Relaxed structures: amorphous Mo57P25Si18

A learned potential made each cell by melting and quenching, and DFT then relaxed it at 0 K.

A cell of the glass, with its volume free (Mo56P24Si18), relaxed in r2SCAN:
98
Lattice="11.3179 0 0 0 11.3179 0 0 0 11.3179" pbc="T T T"
Mo 3.338 2.943 0.112
Mo 5.876 4.697 0.177
Mo 6.228 1.831 0.44
P 8.06 3.591 0.497
Si 1.936 0.678 0.676
Mo 8.942 8.926 0.7
Si 7.568 10.979 0.868
Mo 2.185 7.842 0.95
Mo 8.177 6.023 1.121
Mo 5.601 7.506 1.076
Mo 10.366 4.248 1.229
P 1.47 4.042 1.288
Mo 9.13 1.424 1.605
Mo 10.966 7.071 1.675
Mo 0.091 10.16 1.716
Mo 3.419 5.36 1.919
Mo 5.529 9.981 1.873
Si 2.991 10.07 1.896
P 4.909 3.371 1.974
Mo 0.637 1.951 2.16
Mo 3.963 1.126 2.401
P 8.85 7.64 2.717
Si 6.776 0.935 2.8
Mo 7.38 3.58 2.829
Si 5.852 5.745 2.814
P 1.669 6.622 3.002
Mo 8.416 10.222 3.078
P 10.399 0.358 3.407
Mo 4.156 7.903 3.428
Si 10.082 3.087 3.496
Mo 1.466 8.838 3.569
Mo 0.959 4.496 3.694
P 2.467 2.524 3.78
Mo 9.528 5.524 3.84
Mo 1.844 0.123 3.869
P 6.282 9.138 4.15
Mo 4.535 3.9 4.271
Si 10.433 9.282 4.292
Mo 5.212 11.238 4.635
P 7.334 5.226 4.718
Si 6.296 2.26 4.769
Si 3.062 5.8 4.871
P 3.294 9.701 4.932
Mo 8.307 7.965 5.033
Mo 0.085 6.975 5.061
Mo 5.547 6.736 5.285
Mo 11.031 1.483 5.399
Mo 8.636 3.037 5.461
Mo 2.177 3.306 6.003
P 8.917 0.593 6.08
P 1.889 0.73 6.136
Mo 0.769 9.763 6.137
Mo 10.817 4.271 6.252
Mo 2.606 7.855 6.259
P 4.484 2.919 6.619
Si 9.265 6.306 6.621
P 9.937 8.834 6.636
Mo 6.425 4.209 6.763
Si 1.498 5.633 6.859
P 5.69 10.566 6.906
Mo 6.858 1.422 7.106
P 4.722 7.705 7.314
Mo 3.879 0.804 7.409
Mo 3.933 5.308 7.371
Si 7.178 7.709 7.399
P 8.699 4.009 7.602
Mo 8.094 10.116 7.585
P 0.719 2.785 7.86
Mo 9.772 1.815 7.994
Mo 11.164 7.09 7.983
Mo 0.937 0.356 8.308
P 1.401 9.082 8.388
Mo 3.975 9.679 8.528
P 10.085 10.812 8.741
Si 5.895 4.961 9.028
Mo 8.221 6.005 8.99
Si 5.944 0.485 9.2
Mo 4.802 2.767 9.174
Mo 10.525 4.364 9.152
Mo 2.584 7.125 9.159
Si 9.083 8.476 9.228
P 2.724 4.363 9.363
Mo 7.51 3.012 9.496
Mo 5.472 7.241 9.473
P 2.794 1.143 9.553
Mo 8.31 0.517 10.014
Mo 0.924 2.718 10.314
Mo 6.435 9.695 10.386
Mo 11.264 8.402 10.589
Mo 1.934 10 10.582
Si 9.777 2.488 10.679
P 7.438 7.496 10.747
Mo 1.202 5.679 10.802
P 10.078 6.117 10.76
Mo 10.901 0.23 10.883
Si 4.114 8.892 10.946
Si 3.858 6.202 11.047
Mo 4.255 0.191 11.114

A cell of the glass, with its volume free (Mo58P26Si18), relaxed in r2SCAN:
102
Lattice="11.5039 0 0 0 11.5039 0 0 0 11.5039" pbc="T T T"
P 8.71 4.938 0.035
P 8.839 1.359 0.165
Mo 6.593 5.987 0.164
Mo 3.115 11.114 0.216
Mo 4.676 3.783 0.446
P 11.484 1.836 0.516
Si 1.721 7.222 0.477
Si 5.426 1.223 0.691
P 10.257 7.694 0.723
Mo 2.055 4.941 1.107
Mo 4.288 6.729 1.064
Si 10.64 11.325 1.092
Mo 7.47 8.666 1.159
Mo 0.891 9.534 1.191
Si 3.632 9.081 1.516
Mo 9.412 3.314 1.764
P 1.812 0.455 2.006
Mo 5.584 10.675 1.999
Si 7.017 4.171 2.06
P 11.405 4.554 2.141
Mo 8.422 0.088 2.213
Mo 8.94 6.163 2.152
Si 3.164 3.059 2.264
P 6.572 6.595 2.569
Mo 0.235 6.899 2.614
Mo 9.634 9.071 2.708
Mo 0.771 2.45 2.793
Mo 5.599 2.206 2.963
Mo 4.617 5.044 3.021
Si 2.7 6.717 3.197
P 7.053 9.394 3.448
Mo 11.372 11.184 3.446
Mo 4.861 8.016 3.483
Mo 2.807 10.449 3.505
Si 9.96 1.779 3.643
P 0.747 8.989 3.656
P 4.744 0.221 3.969
Mo 1.743 4.577 4.128
Mo 7.73 2.754 4.3
P 9.639 7.128 4.29
Mo 3.214 1.993 4.446
Mo 10.494 4.672 4.364
P 9.236 10.769 4.504
Mo 6.998 0.185 4.687
P 1.502 0.493 5.005
Mo 6.663 6.154 5.037
Si 5.27 3.863 5.056
Mo 0.739 7.007 5.241
Si 3.191 8.624 5.334
Mo 3.61 6.097 5.524
Mo 8.212 8.807 5.54
P 8.394 4.62 5.684
Si 0.648 2.964 5.826
Mo 10.736 0.837 6.013
Mo 1.058 9.85 5.975
Mo 4.044 11.005 6.126
P 8.4 1.436 6.39
Mo 3.214 3.508 6.429
Mo 5.391 8.055 6.376
P 6.311 10.188 6.426
Mo 9.703 6.38 6.606
P 10.235 9.768 6.56
Mo 0.852 5.22 6.901
Mo 6.753 3.354 6.988
Mo 9.824 3.522 7.205
Mo 1.945 1.062 7.282
P 4.475 1.661 7.359
Si 7.406 7.043 7.507
Mo 5.371 5.446 7.582
Si 0.079 7.878 7.593
Mo 2.554 7.795 7.68
Mo 6.74 0.523 7.939
P 3.002 5.378 7.926
Si 2.293 10.286 8.221
Si 11.085 1.687 8.35
Mo 9.303 8.484 8.544
Mo 11.14 10.766 8.539
Mo 6.852 9.406 8.609
P 10.661 5.285 8.702
Si 4.922 7.806 8.773
Si 8.103 2.481 8.898
Mo 3.354 3.2 9.137
P 8.757 10.94 9.128
Mo 8.255 5.262 9.163
Mo 1.406 6.026 9.63
Mo 5.478 1.878 9.72
P 5.859 4.451 9.722
P 5.077 10.871 9.658
Mo 1.33 1.487 10.025
Mo 3.988 5.979 10.136
Mo 0.11 8.234 10.146
Mo 10.119 2.954 10.314
Si 7.77 7.666 10.303
Mo 2.877 8.654 10.344
P 1.109 10.482 10.443
P 1.197 3.827 10.64
Mo 7.077 11.233 10.992
P 3.434 1.89 11.147
Mo 5.426 8.866 11.082
Mo 7.299 3.116 11.212
Mo 9.512 9.674 11.174
Mo 10.943 5.481 11.419

A cell of the glass, with its volume free (Mo56P24Si18), relaxed in r2SCAN:
98
Lattice="11.31 0 0 0 11.31 0 0 0 11.31" pbc="T T T"
Si 1.832 2.805 0.047
P 6.036 5.395 0.006
Mo 1.624 10.435 0.122
P 7.728 10.792 0.133
Mo 1.542 5.678 0.215
Mo 7.812 1.913 0.513
Mo 6.016 8.902 0.452
Si 4.126 10.527 0.603
Mo 0.062 1.116 0.693
Mo 3.828 4.15 0.851
P 10.796 4.685 0.899
Mo 10.233 7.104 0.947
Mo 4.447 6.719 1.262
Mo 1.689 7.913 1.526
P 10.966 9.427 1.464
Si 5.519 2.463 1.627
P 7.53 3.984 1.913
Mo 7.345 6.771 1.939
Mo 6.082 0.11 1.99
Mo 2.896 1.157 2.019
Mo 9.296 0.035 2.068
Mo 1.172 3.566 2.414
Si 10.231 2.289 2.636
Mo 3.776 9.141 2.639
Mo 9.576 4.886 2.881
Si 6.672 9.225 2.852
Mo 0.902 10.6 3.044
P 3.478 3.371 3.128
Mo 2.794 5.991 3.105
P 9.569 7.385 3.211
Mo 5.63 4.452 3.371
Mo 7.896 2.257 3.465
P 0.951 1.616 3.744
Mo 5.446 7.26 3.813
P 1.657 8.197 3.847
Mo 4.972 1.628 4.092
P 0.422 5.038 4.121
P 7.578 5.828 4.105
Si 9.92 9.875 4.155
Si 3.134 10.996 4.318
Mo 7.657 11.107 4.492
Mo 7.954 8.278 4.811
Mo 10.295 0.993 4.904
Mo 5.372 10.019 4.984
Si 9.72 3.388 5.219
P 6.584 3.033 5.339
Si 4.047 5.839 5.285
Mo 9.694 5.929 5.386
Mo 3.448 8.342 5.426
Mo 1.067 3.275 5.579
Mo 0.851 9.64 5.567
Mo 1.427 6.467 5.683
P 3.138 1.695 5.756
Mo 6.561 5.527 6.172
Si 5.882 7.855 6.362
Si 8.214 1.084 6.545
Mo 4.395 3.668 6.451
Mo 5.682 0.895 6.694
Mo 9.627 10.124 6.659
Si 10.98 7.753 6.91
Mo 2.853 10.937 6.912
Si 0.478 0.385 6.986
Si 7.106 10.061 6.966
P 2.291 4.78 7.16
Mo 8.438 7.585 7.259
P 8.599 5.045 7.52
Mo 10.949 5.13 7.599
P 2.524 8.509 7.605
Mo 10.176 2.094 7.681
Mo 7.169 3.13 7.751
Mo 4.167 6.464 7.854
Mo 4.811 9.471 7.943
Si 1.04 3.11 8.043
Si 4.138 1.715 8.365
P 5.302 4.417 8.462
Mo 1.443 6.714 8.707
P 9.79 8.915 8.681
Mo 0.716 9.659 8.687
Mo 8.014 0.575 9.038
Mo 6.962 5.978 9.092
Mo 1.605 1.131 9.26
Mo 3.132 3.814 9.28
P 3.304 10.737 9.446
P 5.46 7.826 9.537
Mo 7.477 9.063 9.476
P 10.655 0.585 9.662
P 8.597 2.88 9.711
Mo 5.758 11.302 9.947
P 10.822 5.794 9.982
Mo 10.952 3.374 10.171
Mo 6.087 3.135 10.346
Si 3.599 5.995 10.266
Mo 3.319 8.426 10.433
Si 0.559 8.139 10.615
Mo 9.935 9.995 10.824
Mo 3.898 1.484 10.903
P 8.206 7.455 11.087
Mo 8.488 4.881 11.257

A cell of the glass, with its volume free (Mo58P26Si18), relaxed in r2SCAN:
102
Lattice="11.4304 0 0 0 11.4304 0 0 0 11.4304" pbc="T T T"
Mo 1.715 8.984 0.063
Si 5.857 8.273 0.209
Mo 7.928 1.219 0.301
P 3.148 3.516 0.552
P 8.254 10.278 0.594
Mo 10.246 3.31 0.689
Si 2.239 6.448 0.836
Mo 11.225 6.894 1.012
P 3.436 10.285 1.135
Si 1.243 11.264 1.173
Mo 3.662 1.251 1.319
Mo 10.496 9.707 1.32
Mo 8.816 5.596 1.388
Mo 5.936 10.559 1.517
Mo 4.509 5.404 1.668
Mo 1.101 3.336 2.013
Si 5.836 2.894 2.055
P 9.204 7.868 2.067
Mo 3.854 8.091 2.051
Mo 10.762 1.042 2.205
Mo 6.871 7.692 2.355
P 10.91 5.054 2.55
P 6.78 5.299 2.529
Si 1.397 8.587 2.622
P 7.294 0.874 2.695
Mo 8.42 2.986 2.698
Mo 3.42 3.378 3.18
Mo 1.782 5.976 3.228
Si 1.734 1.188 3.263
P 9.655 10.559 3.409
Mo 3.271 10.392 3.521
Mo 4.981 1.017 3.65
P 5.252 8.898 3.837
Mo 10.833 7.786 3.878
Si 10.748 2.684 4.015
P 4.21 5.673 3.998
Mo 7.249 10.309 4.088
Mo 0.459 10.508 4.332
Mo 5.902 3.904 4.408
Mo 8.246 5.821 4.351
P 8.28 8.14 4.461
Mo 9.166 0.896 4.936
Mo 10.818 4.981 4.915
Mo 3.338 7.734 4.978
Si 8.69 3.523 5.112
Mo 1.603 3.312 5.162
P 6.663 0.962 5.284
P 4.09 2.742 5.465
P 1.263 6.501 5.51
Mo 2.791 0.772 5.55
P 2.443 9.826 5.82
Mo 4.933 10.356 5.788
Mo 9.675 9.517 5.896
P 0.492 1.004 6.074
Si 10.239 6.999 6.177
Si 6.748 5.127 6.358
Si 5.207 7.69 6.646
Mo 10.55 2.764 6.758
Mo 7.683 7.416 6.776
Mo 7.515 2.485 6.904
P 2.743 4.366 6.994
Mo 1.132 8.279 7.089
Mo 7.108 11.083 7.234
Mo 9.12 4.984 7.426
Si 9.303 0.685 7.502
Si 4.718 1.039 7.462
Mo 4.988 3.571 7.645
Mo 0.493 5.321 7.619
Mo 1.984 2.23 7.836
P 11.107 10.04 7.787
Mo 3.327 6.456 7.898
Mo 2.811 10.856 8.001
P 5.11 9.846 8.12
P 8.042 9.148 8.343
Mo 10.089 7.856 8.467
Mo 0.028 0.762 8.725
Si 7.184 4.125 8.985
P 2.55 8.502 9.028
P 8.008 6.475 9.062
Mo 6.007 7.795 9.126
Mo 6.664 1.543 9.163
Si 11.427 3.396 9.164
Mo 9.113 2.552 9.366
P 4.912 5.264 9.44
Mo 3.65 1.476 9.732
Mo 2.746 4.218 9.655
Mo 1.053 6.75 9.836
Mo 9.359 10.609 9.771
Mo 6.7 10.308 10.04
Mo 9.949 5.407 10.1
P 1.781 11.141 10.169
Mo 4.152 9.835 10.337
Mo 3.841 7.086 10.611
P 10.885 8.591 10.584
Mo 1.337 1.931 11.016
Si 10.413 0.944 11.103
Mo 5.372 3.186 11.071
Mo 6.589 5.838 11.061
Mo 8.528 7.939 11.076
P 5.52 0.751 11.198
Si 0.733 4.616 11.159
Si 7.889 3.722 11.369

A cell of the glass, with its volume free (Mo56P24Si18), relaxed in r2SCAN:
98
Lattice="11.308 0 0 0 11.308 0 0 0 11.308" pbc="T T T"
Si 4.47 5.539 0.063
Mo 2.633 3.815 0.358
Mo 7.616 11.063 0.629
Mo 9.87 1.388 0.699
Si 0.929 2.072 0.838
Mo 4.755 8.01 0.834
Mo 0.751 10.703 0.815
Mo 10.579 7.984 0.901
Mo 7.781 8.531 0.853
Mo 3.184 1.001 0.961
Mo 8.199 3.835 1.145
Mo 10.831 4.285 1.066
Si 1.601 5.826 1.295
Si 4.895 10.588 1.276
Mo 5.562 2.953 1.374
Mo 6.606 5.939 1.363
Si 9.724 10.185 1.587
Mo 2.085 8.185 1.724
P 9.174 6.256 1.804
P 6.756 1.069 2.389
P 2.476 10.545 2.546
P 3.387 2.902 2.621
Si 9.724 2.605 2.813
Mo 3.815 5.344 2.792
P 6.262 7.799 2.806
Mo 0.464 0.881 3.086
Mo 1.104 3.558 3.104
P 6.146 4.561 3.167
Mo 11.263 6.335 3.201
Mo 6.476 10.095 3.202
Mo 0.111 9.329 3.32
Mo 8.919 0.22 3.544
Mo 4.629 0.996 3.522
Mo 4.062 8.777 3.548
Mo 8.632 4.911 3.631
Mo 8.668 7.957 3.565
Mo 7.33 2.628 3.967
Mo 1.92 7.711 4.588
P 1.864 5.346 4.66
P 10.687 4.625 4.906
Mo 2.184 10.633 4.913
P 10.611 7.886 4.987
Mo 3.219 3.479 5.086
P 4.302 6.851 5.12
Si 10.907 11.076 5.139
P 1.525 1.751 5.17
Mo 10.366 2.328 5.21
Si 8.142 9.809 5.225
P 5.369 2.496 5.3
P 7.866 6.41 5.341
Si 4.744 10.321 5.293
Mo 5.833 5.01 5.518
Mo 6.236 8.196 5.658
Mo 6.571 0.446 5.877
P 8.267 2.03 6.106
Mo 3.63 0.966 6.431
Mo 0.13 6.22 6.504
Mo 8.805 4.428 6.598
Mo 0.457 9.219 6.592
Mo 3.435 8.725 6.719
Mo 9.076 7.933 6.797
Mo 0.996 3.625 6.904
Mo 3.01 5.732 6.931
Mo 9.243 11.191 6.927
Mo 0.726 0.738 7.376
P 3.363 3.408 7.456
P 6.611 4.304 7.71
Si 10.115 2.358 7.815
P 1.704 7.493 7.891
P 6.925 8.019 7.937
P 5.352 1.036 8.038
P 2.567 10.644 8.112
Mo 5.285 6.277 8.188
Mo 5.423 9.941 8.166
Mo 7.514 2.094 8.346
Si 9.57 5.898 8.324
P 10.444 9.834 8.496
Si 2.061 4.546 9.097
Mo 2.975 1.852 9.209
Mo 11.003 7.66 9.182
P 7.481 11.2 9.276
Mo 9.824 0.548 9.641
Si 4.411 8.119 9.55
Mo 8.384 9.016 9.559
Mo 0.368 2.883 9.803
Mo 9.264 3.725 9.82
Si 1.091 0.422 9.928
Mo 6.549 4.435 10.178
Mo 2.533 6.783 10.215
Si 0.089 5.432 10.29
Si 6.614 6.971 10.297
Mo 5.453 0.802 10.386
P 4.586 3.138 10.448
Mo 3.186 10.176 10.453
Si 5.952 9.61 10.594
Mo 8.98 6.158 10.78
P 1.138 8.729 10.798
Si 7.639 2.059 10.87

A cell of the glass, with its volume free (Mo58P26Si18), relaxed in r2SCAN:
102
Lattice="11.4566 0 0 0 11.4566 0 0 0 11.4566" pbc="T T T"
Mo 4.722 11.29 0.094
Mo 10.802 9.904 0.287
Mo 7.955 11.075 0.352
Mo 1.889 0.597 0.546
Si 6.384 9.114 0.541
P 0.657 7.971 0.632
Si 4.086 2.44 1.04
Mo 0.455 5.619 1.138
Si 6.715 6.799 1.141
Mo 8.805 5.474 1.208
Mo 10.55 1.056 1.437
Si 10.494 3.597 1.47
Mo 6.47 4.095 1.7
Mo 4.465 5.79 1.665
Mo 1.566 2.85 1.949
P 3.901 9.751 1.911
Mo 6.301 1.514 1.969
Mo 2.666 7.668 2.04
Mo 8.34 8.468 2.122
Mo 1.384 9.893 2.199
Si 10.334 7.144 2.42
P 8.442 0.447 2.65
Mo 3.466 0.533 2.693
P 2.266 5.127 2.698
Si 10.248 10.086 2.654
Mo 6.067 10.445 2.801
Mo 8.705 2.889 2.909
P 0.938 0.603 2.954
Mo 5.408 7.953 3.149
Mo 4.044 3.516 3.53
Mo 10.555 5.037 3.675
P 11.384 2.895 3.752
P 5.486 5.432 3.83
Mo 8.003 5.688 3.77
Si 1.194 7.873 4.032
P 5.069 1.439 4.129
Si 6.555 3.366 4.185
Mo 10.304 1.028 4.494
Mo 8.575 10.153 4.463
Mo 3.195 6.228 4.601
P 7.818 7.914 4.589
Mo 3.417 9.099 4.713
Mo 0.293 10.101 4.689
Mo 1.882 1.674 4.793
Mo 7.291 1.018 4.862
Mo 10.265 7.656 5.063
Si 6.177 9.628 5.296
Si 0.842 5.775 5.497
Mo 8.719 3.397 5.574
Si 2.459 3.92 5.673
Mo 5.913 6.892 5.687
Mo 4.484 11.394 5.843
P 2.145 10.986 5.85
Mo 0.026 3.307 6.14
Si 9.942 5.398 6.153
P 6.961 4.77 6.449
P 9.126 1.171 6.548
Mo 1.382 8.04 6.546
Si 10.039 10.056 6.492
P 3.707 7.513 6.61
Mo 4.577 4.319 6.707
P 4.971 1.976 6.753
Mo 0.174 0.544 7.008
Mo 8.134 8.56 7.01
Mo 7.33 11.083 7.207
Mo 2.655 1.755 7.568
P 9.991 7.225 7.641
Mo 5.234 9.051 7.604
Mo 6.95 2.569 7.78
Mo 2.695 10.335 8.045
P 1.131 6.262 8.134
Si 6.651 6.946 8.098
Si 0.548 2.679 8.483
Mo 10.656 4.923 8.515
Mo 9.648 2.061 8.636
Mo 5.15 0.409 8.694
P 4.438 5.625 8.701
Mo 2.308 4.323 8.799
P 0.582 9.666 8.812
Si 4.549 2.984 8.881
Mo 2.967 7.606 8.978
Mo 9.68 10.371 9.033
P 8.316 4.02 9.183
Si 7.567 0.668 9.544
Mo 7.137 9.454 9.483
Mo 0.638 0.473 9.706
Mo 8.501 6.579 9.67
Mo 11.274 7.64 9.665
P 3.03 0.504 9.832
P 4.497 9.515 9.854
Mo 5.565 7.205 10.278
P 9.833 0.758 10.673
Mo 6.008 2.311 10.744
Mo 4.434 4.525 10.834
P 10.397 5.359 10.798
Mo 2.111 9.511 10.816
Mo 0.101 3.058 10.857
Si 6.976 4.943 10.868
P 9.036 8.611 10.864
P 2.046 4.377 11.212
P 3.411 7.067 11.271
Mo 8.492 2.696 11.377
